Relaxed structures from a DFT study of these cases:
- Si on Ga's site with added H near the interface of amorphous Al2O3 on amorphous InGa3Zn2O8
- Si on Ga's site near the interface of amorphous Al2O3 on amorphous InGa3Zn2O8

They can include metastable forms and reference structures, such as a clean host or a free molecule. Learned potentials proposed many of the starting structures, and made any amorphous part.

A periodic cell (Al52Ga29In10O158SiZn20, charge +3), relaxed in r2SCAN:
270
Lattice="11 0 0 0 11 0 0 0 25.3497" pbc="T T T"
Ga 8.38 3.841 0.182
O 7.876 9.379 0.239
O 0.306 9.892 0.288
In 2.54 3.891 0.432
Zn 7.589 0.358 0.723
Zn 3.621 0.644 0.706
O 5.621 7.146 0.676
Ga 9.605 9.082 0.911
Ga 5.559 5.203 1.01
O 8.952 5.412 1.094
Ga 3.444 7.315 1.051
O 5.811 3.194 1.23
O 3.699 5.446 1.191
In 10.978 6.176 1.201
O 1.526 7.705 1.211
O 9.044 2.738 1.528
Zn 10.988 2.86 1.644
O 3.008 2.275 1.687
O 0.412 0.978 1.762
O 3.321 10.063 1.76
Zn 1.465 9.672 1.913
O 9.009 10.541 2.129
O 6.293 0.37 2.193
O 0.77 4.478 2.302
O 9.857 7.769 2.296
Ga 6.02 2.104 2.66
Zn 8.286 6.347 2.683
O 3.959 7.771 2.837
O 5.996 5.499 2.862
Ga 10.321 0.366 3.129
O 7.267 7.93 3.115
Zn 8.78 3.521 3.21
In 7.3 9.965 3.399
Ga 2.794 1.985 3.463
Ga 5.632 7.265 3.484
Ga 3.874 9.818 3.489
O 0.383 9.814 3.608
O 4.618 2.551 3.9
Zn 4.716 4.582 3.932
O 0.936 6.749 3.92
Ga 10.668 8.07 3.94
O 7.272 2.474 3.976
Ga 1.2 4.843 4.053
O 2.899 0.322 4.157
O 8.825 5.146 4.157
O 9.937 1.807 4.258
Zn 2.784 7.133 4.391
O 5.467 9.663 4.387
O 1.675 2.925 4.553
O 3.043 5.192 4.673
O 8.572 10.628 4.942
O 3.03 8.886 5.116
Zn 1.64 10.275 5.127
Ga 8.235 1.451 5.236
O 5.199 7.145 5.315
Ga 5.409 2.417 5.612
O 9.925 7.985 5.599
O 5.886 4.238 5.708
Zn 10.728 2.829 5.753
O 0.41 4.694 5.784
In 7.888 4.776 5.964
Ga 4.76 8.851 6.042
O 6.578 1.128 6.157
O 8.745 2.796 6.517
In 2.363 3.888 6.47
Zn 10.585 6.3 6.535
Zn 4.878 5.767 6.59
In 8.87 9.431 6.642
O 3.946 2.445 6.749
O 0.554 10.365 6.667
O 4.526 10.435 7.048
O 6.858 9.047 7.173
O 0.905 2.482 7.389
O 8.947 5.759 7.37
O 1.077 7.151 7.429
Ga 6.32 10.823 7.536
Zn 1.54 0.661 7.638
O 3.446 5.112 7.727
Ga 0.704 8.866 7.769
O 4.169 8.033 7.943
O 8.474 0.165 8.034
O 6.107 5.956 8.062
Zn 2.711 6.774 8.313
Ga 4.335 1.933 8.457
In 7.952 2.26 8.513
O 9.952 9.014 8.501
Ga 3.79 9.786 8.697
O 6.022 1.268 8.753
O 3.053 0.708 8.881
In 6.117 7.851 8.947
O 1.952 9.408 8.974
Ga 0.255 2.701 9.125
Zn 8.597 5.255 9.202
Ga 5.446 4.769 9.319
O 7.098 3.953 9.417
O 9.587 3.258 9.526
O 0.121 0.828 9.576
O 5.496 9.787 9.604
O 4.337 3.285 9.721
Ga 9.48 10.862 9.655
O 1.456 3.919 9.844
O 10.207 6.285 10.04
O 7.812 7.215 9.998
Ga 9.498 7.943 9.968
Zn 1.764 10.978 10.297
O 8.174 0.992 10.523
O 4.758 6.102 10.461
Zn 6.252 0.311 10.597
Ga 2.878 3.256 10.818
O 2.2 6.772 10.828
O 9.794 9.495 11.002
In 0.471 5.267 11.198
O 2.999 9.811 11.277
O 2.311 1.653 11.469
In 9.08 2.571 11.643
Si 3.596 6.198 11.562
Zn 7.709 6.408 11.899
Ga 2.183 8.394 11.968
O 5.247 1.081 12.065
O 10.906 3.443 12.132
O 3.259 4.646 12.086
O 8.267 4.601 12.148
O 6.187 7.478 12.224
Zn 3.609 0.221 12.485
O 10.215 0.931 12.8
Ga 0.968 1.477 12.79
O 3.57 7.288 12.829
Ga 9.9 9.258 12.87
O 0.653 8.347 13.001
O 8.611 7.911 13.059
O 0.552 5.641 13.257
Ga 6.193 1.853 13.404
O 1.917 10.988 13.461
O 8.036 2.158 13.582
O 6.017 3.7 13.556
Ga 6.846 8.478 13.588
Zn 4.189 4.158 13.744
Al 7.857 4.119 13.813
O 6.697 10.263 13.818
Al 0.156 4.04 13.904
O 1.376 2.735 14.007
Al 0.692 7.047 14.26
O 9.772 10.039 14.524
Ga 9.456 0.942 14.613
O 9.525 4.019 14.624
O 7.526 5.645 14.759
Al 3.83 7.482 14.784
O 4.279 5.713 14.975
O 3.436 9.286 14.991
O 5.555 1.444 15.142
O 2.158 6.794 15.14
O 5.82 7.671 15.051
Al 2.052 10.459 15.111
O 10.4 7.276 15.389
Al 6.523 10.957 15.395
O 3.337 3.454 15.471
Al 5.934 5.837 15.614
Al 8.817 6.509 15.714
Al 1.536 2.502 15.788
O 0.872 4.312 15.778
Al 2.571 5.14 15.809
O 10.589 1.921 15.882
O 8.124 0.437 15.959
O 2.372 0.943 16.008
Al 10.031 8.992 16.009
O 0.78 9.626 16.043
O 8.327 8.234 16.081
Al 4.834 2.755 16.177
Al 9.848 3.571 16.393
O 5.888 4.167 16.453
O 5.795 9.83 16.507
Al 6.671 8.252 16.73
Al 4.132 9.359 16.653
O 9.057 5.21 16.938
O 4.098 7.644 16.939
O 8.176 2.903 17.002
O 6.752 6.414 17.172
Al 7.387 4.453 17.372
Al 8.085 1.251 17.529
O 2.651 5.32 17.556
O 3.024 10.198 17.619
O 4.409 1.991 17.663
O 1.662 2.583 17.726
Al 1.273 9.635 17.765
Al 2.804 1.036 17.891
Al 2.969 6.981 18.12
O 10.294 9.133 18.082
O 10.455 3.496 18.182
O 1.514 7.969 18.246
O 6.638 0.642 18.329
Al 1.313 4.339 18.34
O 9.49 0.835 18.511
Al 0.055 1.816 18.519
O 6.964 8.574 18.459
O 1.041 0.225 18.561
O 0.246 5.744 18.62
Al 7.361 6.866 18.931
Al 10.865 7.457 18.939
Al 9.572 5.074 18.952
O 7.614 4.818 19.089
O 9.115 6.892 19.085
Al 5.237 1.594 19.21
Al 9.569 10.253 19.348
Al 6.493 10.098 19.371
O 3.507 0.954 19.653
O 3.597 6.795 19.741
O 4.859 9.355 19.69
O 2.029 4.236 20.044
O 6.067 2.935 20.135
O 6.087 6.471 20.108
O 0.606 1.907 20.231
O 8.069 10.085 20.238
Al 1.122 0.159 20.466
Al 6.264 4.721 20.531
O 5.81 0.478 20.617
Al 5.004 7.823 20.645
O 2.251 9.75 20.595
O 9.883 4.697 20.672
O 0.285 7.506 20.68
Al 3.925 10.52 20.682
Al 3.066 5.497 20.787
O 10.581 10.304 20.758
Al 1.447 3.027 21.235
O 4.483 4.632 21.412
Al 6.669 1.825 21.488
Al 0.138 5.798 21.546
Al 1.847 8.183 21.545
O 6.357 8.595 21.644
O 8.354 2.34 21.946
O 1.898 6.279 21.857
O 3.704 8.153 21.906
Al 7.731 9.597 21.916
O 7.292 4.882 22.038
Al 8.958 4.18 22.127
O 1.13 0.412 22.265
O 2.812 2.441 22.251
O 0.567 4.011 22.371
O 4.037 10.921 22.494
Al 10.748 10.19 22.594
Al 4.238 3.4 22.674
O 9.22 9.061 22.717
O 9.886 6.026 22.775
O 7.215 0.115 22.855
O 5.722 2.458 22.85
O 0.942 8.837 23.041
Al 2.601 0.818 23.055
O 5.118 6.408 23.43
Al 8.569 1.387 23.459
Al 6.696 5.756 23.468
Al 9.353 7.474 23.544
Al 4.307 7.929 23.524
Al 5.492 10.825 23.549
O 10.06 0.48 23.872
O 9.364 3.709 23.899
Al 0.13 3.955 24.047
O 7.683 7.117 24.043
O 5.495 9.149 24.145
O 4.125 3.504 24.432
O 2.193 0.521 24.707
O 2.985 8.009 24.673
Al 5.77 2.612 24.78
O 6.704 4.56 24.827
Al 1.161 8.393 24.794
O 5.19 0.877 24.925
O 7.596 1.933 24.854
O 0.998 5.16 24.979
O 10.37 7.703 24.98
O 0.618 2.584 25.058
Al 6.684 8.197 25.075
Al 0.485 0.739 25.232

A periodic cell (Al52Ga29In10O158SiZn20, charge +4, net moment 1 μB), relaxed in r2SCAN:
270
Lattice="11 0 0 0 11 0 0 0 25.3497" pbc="T T T"
Ga 8.314 3.804 0.042
O 7.835 9.354 0.23
O 0.299 9.897 0.294
In 2.55 3.896 0.425
Zn 7.236 0.221 0.59
Zn 3.615 0.639 0.697
O 5.617 7.137 0.732
Ga 9.578 9.105 0.931
Ga 5.553 5.21 1.03
Ga 3.479 7.326 1.043
O 8.939 5.378 1.098
O 5.802 3.179 1.214
O 3.694 5.442 1.193
O 1.548 7.735 1.22
In 0.049 6.211 1.253
O 9.148 3.134 1.544
O 0.308 0.992 1.738
O 2.972 2.262 1.681
Zn 0.094 2.871 1.65
O 3.325 10.051 1.737
Zn 1.466 9.685 1.919
O 8.977 10.517 2.147
O 6.208 0.347 2.223
O 0.786 4.502 2.318
O 9.842 7.741 2.298
Ga 5.991 2.1 2.659
Zn 8.287 6.342 2.777
O 3.958 7.77 2.842
O 6.01 5.486 2.877
O 7.273 7.932 3.141
Ga 10.275 0.349 3.154
Zn 8.804 3.492 3.364
In 7.298 9.972 3.416
Ga 2.8 1.991 3.473
Ga 5.632 7.265 3.484
Ga 3.881 9.812 3.471
O 0.377 9.821 3.602
O 7.28 2.425 3.937
O 4.614 2.559 3.906
O 0.931 6.75 3.888
Ga 10.666 8.075 3.943
Zn 4.731 4.595 3.972
O 2.896 0.314 4.128
Ga 1.213 4.844 4.073
O 9.919 1.852 4.236
O 8.801 5.163 4.228
Zn 2.779 7.134 4.386
O 5.465 9.65 4.384
O 1.672 2.926 4.552
O 3.042 5.198 4.684
O 8.614 10.652 4.93
O 3.025 8.885 5.108
Zn 1.648 10.279 5.125
Ga 8.211 1.451 5.261
O 5.202 7.131 5.321
Ga 5.384 2.4 5.63
O 9.92 7.991 5.594
O 5.881 4.216 5.722
Zn 10.702 2.845 5.78
O 0.404 4.699 5.785
Ga 4.751 8.844 6.03
O 6.556 1.101 6.141
In 7.847 4.828 6.054
O 8.721 2.808 6.519
In 2.347 3.888 6.485
Zn 10.581 6.31 6.539
Zn 4.853 5.761 6.61
In 8.89 9.453 6.641
O 0.563 10.376 6.665
O 3.921 2.433 6.756
O 4.517 10.425 7.038
O 6.875 9.052 7.144
O 0.896 2.476 7.387
O 8.964 5.784 7.418
O 1.078 7.164 7.422
Zn 1.566 0.665 7.633
Ga 6.304 10.811 7.556
O 3.418 5.112 7.734
Ga 0.714 8.877 7.768
O 8.486 0.173 8.03
O 4.181 8.024 7.95
O 6.116 5.928 8.063
Zn 2.705 6.78 8.306
Ga 4.337 1.95 8.469
In 7.963 2.257 8.529
O 9.961 9.019 8.496
O 6.028 1.288 8.741
Ga 3.799 9.781 8.696
O 3.067 0.711 8.887
In 6.154 7.852 8.884
O 1.963 9.409 8.976
Ga 0.274 2.691 9.134
Zn 8.655 5.215 9.232
Ga 5.502 4.769 9.369
O 9.609 3.256 9.527
O 7.139 3.945 9.469
O 5.54 9.809 9.548
O 0.138 0.826 9.582
O 4.355 3.301 9.73
Ga 9.496 10.87 9.653
O 1.47 3.919 9.843
O 7.799 7.273 10.029
Ga 9.501 7.954 9.961
O 10.186 6.289 10.094
Zn 1.781 10.975 10.301
O 8.185 0.997 10.52
O 4.825 6.084 10.538
Zn 6.262 0.318 10.592
Ga 2.891 3.257 10.818
O 2.224 6.769 10.83
O 9.825 9.506 10.991
In 0.489 5.26 11.202
O 3.035 9.809 11.27
O 2.322 1.656 11.469
In 9.078 2.582 11.645
Si 3.605 6.183 11.571
Zn 7.774 6.408 11.871
Ga 2.214 8.397 11.965
O 5.262 1.075 12.065
O 10.917 3.433 12.131
O 3.244 4.64 12.098
O 8.288 4.602 12.164
O 6.254 7.625 12.189
Zn 3.614 0.23 12.484
O 10.217 0.926 12.798
Ga 0.965 1.491 12.78
O 3.626 7.289 12.823
Ga 9.928 9.288 12.851
O 8.617 7.936 13.027
O 0.675 8.352 12.993
O 0.549 5.642 13.258
Ga 6.203 1.847 13.408
O 1.915 10.993 13.445
O 8.045 2.16 13.594
O 6.019 3.695 13.561
Zn 4.192 4.151 13.746
Ga 6.934 8.518 13.684
Al 7.857 4.119 13.813
O 6.721 10.296 13.843
Al 0.151 4.041 13.902
O 1.371 2.739 14.013
Al 0.695 7.053 14.251
O 9.762 10.043 14.513
Ga 9.453 0.948 14.613
O 9.525 4.032 14.634
O 7.525 5.651 14.756
Al 3.835 7.488 14.787
O 4.287 5.716 14.974
O 5.834 7.673 15.032
O 3.441 9.295 14.979
O 5.56 1.453 15.149
O 2.163 6.795 15.126
Al 2.052 10.464 15.094
O 10.403 7.28 15.386
Al 6.53 10.978 15.423
O 3.336 3.46 15.47
Al 5.937 5.837 15.619
Al 8.825 6.501 15.704
Al 1.531 2.499 15.786
O 0.869 4.313 15.797
Al 2.572 5.141 15.8
O 10.588 1.924 15.89
O 8.137 0.44 15.98
O 2.371 0.944 15.999
O 8.315 8.234 16.044
Al 10.027 9 15.988
O 0.777 9.629 16.028
Al 4.836 2.765 16.172
Al 9.853 3.577 16.395
O 5.893 4.174 16.461
O 5.802 9.828 16.513
Al 4.135 9.373 16.643
Al 6.675 8.253 16.744
O 9.065 5.224 16.949
O 4.103 7.652 16.907
O 8.182 2.912 17.013
O 6.755 6.421 17.178
Al 7.392 4.461 17.375
Al 8.088 1.26 17.543
O 2.64 5.333 17.547
O 3.018 10.198 17.609
O 4.41 1.993 17.651
O 1.659 2.576 17.722
Al 1.275 9.642 17.745
Al 2.806 1.037 17.877
Al 2.978 6.995 18.093
O 10.28 9.122 18.065
O 10.461 3.503 18.188
O 1.508 7.969 18.232
O 6.639 0.644 18.341
Al 1.308 4.336 18.316
O 9.493 0.839 18.521
Al 0.057 1.814 18.51
O 6.997 8.577 18.465
O 1.034 0.219 18.559
O 0.252 5.738 18.686
Al 7.37 6.868 18.945
Al 10.858 7.454 18.876
Al 9.57 5.059 18.973
O 7.623 4.819 19.094
O 9.13 6.89 19.129
Al 5.233 1.592 19.192
Al 9.563 10.25 19.339
Al 6.495 10.087 19.384
O 3.506 0.964 19.639
O 3.62 6.807 19.701
O 4.854 9.362 19.664
O 2.038 4.213 20.011
O 6.061 2.933 20.125
O 6.089 6.47 20.107
O 0.589 1.901 20.235
O 8.075 10.111 20.25
Al 1.115 0.156 20.457
Al 6.236 4.723 20.514
O 5.789 0.477 20.628
Al 5.027 7.848 20.648
O 2.264 9.774 20.593
O 9.858 4.633 20.702
Al 3.073 5.493 20.697
O 0.297 7.531 20.684
O 10.601 10.236 20.739
Al 3.945 10.535 20.661
Al 1.467 3.019 21.212
O 4.45 4.617 21.378
Al 6.632 1.825 21.475
Al 0.096 5.713 21.566
Al 1.901 8.268 21.576
O 1.823 6.342 21.688
O 6.351 8.589 21.653
O 3.701 8.144 21.904
Al 7.721 9.558 21.904
O 8.323 2.278 21.956
O 7.263 4.849 22.025
Al 8.876 4.076 22.088
O 2.814 2.415 22.226
O 1.105 0.406 22.26
O 0.659 4.056 22.374
O 4.021 10.914 22.494
Al 10.737 10.177 22.59
Al 4.223 3.396 22.654
O 9.219 9.047 22.715
O 9.928 6.073 22.791
O 7.202 0.061 22.895
O 5.713 2.455 22.853
Al 2.581 0.809 23.043
O 0.945 8.842 23.049
Al 6.661 5.755 23.438
O 5.084 6.351 23.428
Al 8.527 1.291 23.461
Al 4.304 7.87 23.513
Al 5.47 10.75 23.524
Al 9.345 7.477 23.571
O 9.37 3.744 23.838
O 10.046 0.452 23.861
Al 0.133 3.98 24.035
O 7.68 7.074 24.072
O 5.452 9.108 24.18
O 4.096 3.447 24.42
O 2.186 0.531 24.703
O 2.967 7.965 24.651
Al 5.744 2.609 24.766
O 6.674 4.545 24.798
Al 1.16 8.399 24.808
O 5.274 0.816 24.942
O 7.631 1.947 24.879
O 0.59 2.586 25.03
O 0.991 5.167 25
O 10.354 7.707 25.016
Al 6.65 8.149 25.082
Al 0.461 0.738 25.216

A periodic cell (Al52Ga29In10O158SiZn20, net moment 1 μB), relaxed in r2SCAN:
270
Lattice="11 0 0 0 11 0 0 0 25.3497" pbc="T T T"
Ga 8.362 3.904 0.214
O 7.852 9.386 0.209
O 0.275 9.9 0.266
In 2.513 3.904 0.434
Zn 7.549 0.346 0.733
Zn 3.593 0.679 0.692
O 5.597 7.188 0.709
Ga 9.571 9.099 0.909
Ga 5.537 5.239 0.981
Ga 3.434 7.343 1.012
O 8.933 5.464 1.144
O 5.772 3.208 1.21
O 3.676 5.469 1.163
O 1.507 7.726 1.194
In 10.971 6.191 1.253
O 8.992 2.814 1.579
O 0.349 0.977 1.749
O 2.978 2.292 1.686
Zn 10.939 2.862 1.679
O 3.279 10.091 1.723
Zn 1.421 9.709 1.898
O 8.961 10.562 2.122
O 6.257 0.391 2.206
O 0.774 4.464 2.325
O 9.839 7.808 2.303
Ga 6.019 2.138 2.645
Zn 8.27 6.42 2.738
O 5.981 5.53 2.827
O 3.911 7.807 2.801
Ga 10.261 0.391 3.149
O 7.231 8.008 3.111
Zn 8.739 3.683 3.242
Ga 5.599 7.305 3.395
Ga 2.802 2.032 3.474
Ga 3.824 9.865 3.452
In 7.26 10.026 3.476
O 0.352 9.842 3.591
O 7.273 2.54 3.936
O 4.622 2.589 3.889
Zn 4.725 4.627 3.934
O 0.893 6.723 3.866
Ga 10.661 8.089 3.948
O 2.849 0.355 4.13
Ga 1.218 4.816 4.09
O 9.988 1.893 4.251
O 8.752 5.261 4.262
Zn 2.732 7.148 4.327
O 5.388 9.742 4.399
O 1.722 2.958 4.599
O 3.056 5.235 4.711
O 8.636 10.729 4.91
O 2.91 8.921 5.041
Zn 1.567 10.366 5.122
Ga 8.28 1.57 5.187
O 5.143 7.224 5.227
Ga 5.44 2.512 5.598
O 9.97 8.038 5.618
O 5.878 4.322 5.667
O 0.469 4.712 5.838
Zn 10.723 2.877 5.856
Ga 4.563 8.857 5.991
O 6.604 1.178 6.065
In 7.835 4.967 6.139
O 8.739 2.891 6.497
Zn 4.801 5.881 6.507
Zn 10.682 6.365 6.547
In 2.408 3.926 6.566
In 9.103 9.637 6.687
O 0.514 10.334 6.686
O 4.015 2.494 6.783
O 4.476 10.455 6.993
O 7.059 9.232 7.206
Ga 6.248 10.868 7.342
O 1.281 7.096 7.403
O 0.956 2.474 7.463
O 9.107 5.816 7.47
Zn 1.525 0.603 7.748
O 3.6 5.143 7.835
O 6.249 6.06 7.816
O 4.162 8.061 7.849
Ga 0.803 8.778 7.76
O 8.887 0.303 8.089
Ga 4.421 1.973 8.496
In 8.03 2.24 8.494
O 10.066 8.858 8.475
O 6.105 1.202 8.682
Zn 2.755 6.738 8.685
Ga 3.82 9.814 8.695
In 6.176 7.932 8.769
O 3.138 0.767 8.928
O 1.974 9.581 8.886
Ga 5.434 4.888 9.06
Ga 0.383 2.742 9.233
O 7.103 4.005 9.176
Zn 8.749 5.092 9.193
O 9.664 3.255 9.54
O 5.44 9.749 9.649
O 4.502 3.342 9.724
O 0.249 0.909 9.794
Ga 9.596 10.951 9.8
O 1.607 3.993 9.881
Ga 9.422 7.952 9.923
O 7.668 7.513 10.119
O 4.795 6.326 10.237
Zn 1.897 0.048 10.383
O 9.873 6.236 10.422
O 1.892 6.938 10.527
Zn 6.308 0.253 10.55
O 8.199 1.011 10.572
Ga 3.088 3.43 10.871
O 9.821 9.484 11.009
In 0.586 5.393 11.166
O 2.99 9.779 11.308
O 2.51 1.814 11.555
In 9.154 2.572 11.68
Zn 7.937 6.261 11.69
Ga 2.189 8.238 11.794
Si 4.579 6.31 11.86
O 5.34 1.003 12.068
O 10.985 3.51 12.081
O 3.796 4.8 12.069
O 8.205 4.423 12.168
Zn 3.683 0.164 12.496
O 6.043 6.679 12.497
O 10.306 1.026 12.824
Ga 1.074 1.545 12.761
O 3.626 7.353 12.782
Ga 9.878 9.093 12.841
O 8.525 7.776 12.966
O 0.679 8.318 12.985
O 0.647 5.637 13.273
Ga 6.221 1.821 13.412
O 1.978 0.048 13.467
O 8.06 2.074 13.646
Ga 6.806 8.167 13.568
O 6.025 3.625 13.722
Zn 4.164 4.079 13.81
O 6.609 9.964 13.768
Al 0.169 4.05 13.852
Al 7.851 4.059 13.853
O 1.399 2.782 14.031
Al 0.727 7.055 14.256
O 9.732 9.979 14.443
Ga 9.479 0.908 14.578
O 9.556 4.012 14.613
O 7.526 5.584 14.806
Al 3.814 7.471 14.808
O 4.25 5.679 15.012
O 3.429 9.27 15.028
O 5.556 1.309 15.122
O 5.798 7.58 15.076
Al 2.052 10.453 15.096
O 2.16 6.792 15.182
O 10.386 7.255 15.347
Al 6.527 10.795 15.298
O 3.352 3.405 15.51
Al 5.915 5.755 15.644
Al 8.826 6.457 15.726
Al 1.529 2.488 15.804
O 0.879 4.293 15.848
Al 2.574 5.118 15.838
O 8.112 0.33 15.914
O 10.595 1.888 15.879
O 2.354 0.926 16.02
Al 10.001 8.973 15.962
O 0.743 9.631 16.012
O 8.31 8.177 16.076
Al 4.859 2.658 16.163
Al 9.865 3.539 16.386
O 5.874 4.097 16.498
O 5.797 9.766 16.502
Al 4.125 9.342 16.693
Al 6.654 8.19 16.751
O 9.053 5.161 16.944
O 8.173 2.843 16.958
O 4.103 7.626 16.97
O 6.734 6.359 17.191
Al 7.392 4.39 17.383
Al 8.059 1.179 17.475
O 2.667 5.299 17.582
O 2.986 10.177 17.619
O 4.41 1.921 17.657
O 1.657 2.561 17.745
Al 1.234 9.616 17.745
Al 2.787 1.007 17.899
Al 2.957 6.967 18.138
O 10.282 9.113 18.071
O 10.434 3.462 18.185
O 1.497 7.949 18.213
O 6.633 0.593 18.329
Al 1.299 4.329 18.331
O 9.473 0.806 18.471
Al 0.036 1.792 18.514
O 6.957 8.528 18.471
O 1.014 0.206 18.556
O 0.227 5.725 18.572
Al 7.351 6.821 18.945
Al 10.857 7.429 18.944
Al 9.572 5.053 18.95
O 7.615 4.769 19.095
O 9.1 6.861 19.076
Al 5.235 1.54 19.212
Al 9.561 10.239 19.334
Al 6.477 10.045 19.398
O 4.818 9.338 19.638
O 3.491 0.922 19.66
O 3.56 6.788 19.764
O 6.061 2.895 20.128
O 1.985 4.239 20.056
O 6.056 6.428 20.092
O 0.584 1.893 20.227
O 8.071 10.089 20.225
Al 1.101 0.146 20.462
Al 6.234 4.686 20.533
O 5.803 0.446 20.622
Al 5.005 7.823 20.637
O 2.207 9.732 20.578
O 9.889 4.694 20.672
O 0.289 7.492 20.664
Al 3.886 10.461 20.676
Al 3.037 5.489 20.816
O 10.556 10.313 20.753
Al 1.401 3.027 21.239
O 4.461 4.589 21.38
Al 6.661 1.799 21.492
Al 0.14 5.825 21.539
Al 1.826 8.149 21.53
O 6.36 8.59 21.581
O 1.899 6.247 21.922
O 3.689 8.198 21.88
Al 7.709 9.579 21.892
O 8.341 2.343 21.965
O 7.276 4.876 22.032
Al 8.959 4.206 22.138
O 2.778 2.442 22.245
O 1.109 0.402 22.26
O 0.516 3.983 22.393
O 4.009 10.928 22.483
Al 10.726 10.18 22.582
Al 4.215 3.39 22.666
O 9.197 9.06 22.713
O 7.191 0.111 22.843
O 5.705 2.455 22.844
O 9.866 6.036 22.76
Al 2.576 0.82 23.045
O 0.914 8.828 23.03
Al 6.654 5.766 23.446
O 5.08 6.386 23.402
Al 8.535 1.373 23.467
Al 9.325 7.474 23.547
Al 4.286 7.903 23.487
Al 5.463 10.81 23.537
O 10.037 0.484 23.863
O 9.328 3.757 23.929
O 7.653 7.116 24.038
Al 0.094 3.97 24.07
O 5.459 9.141 24.133
O 4.097 3.49 24.424
O 2.958 8.011 24.64
O 2.159 0.551 24.699
Al 5.755 2.608 24.775
O 6.689 4.58 24.825
Al 1.13 8.388 24.782
O 5.169 0.872 24.911
O 7.577 1.924 24.865
O 0.962 5.173 25.002
O 10.341 7.705 24.983
O 0.571 2.597 25.076
Al 6.648 8.2 25.067
Al 0.448 0.753 25.227
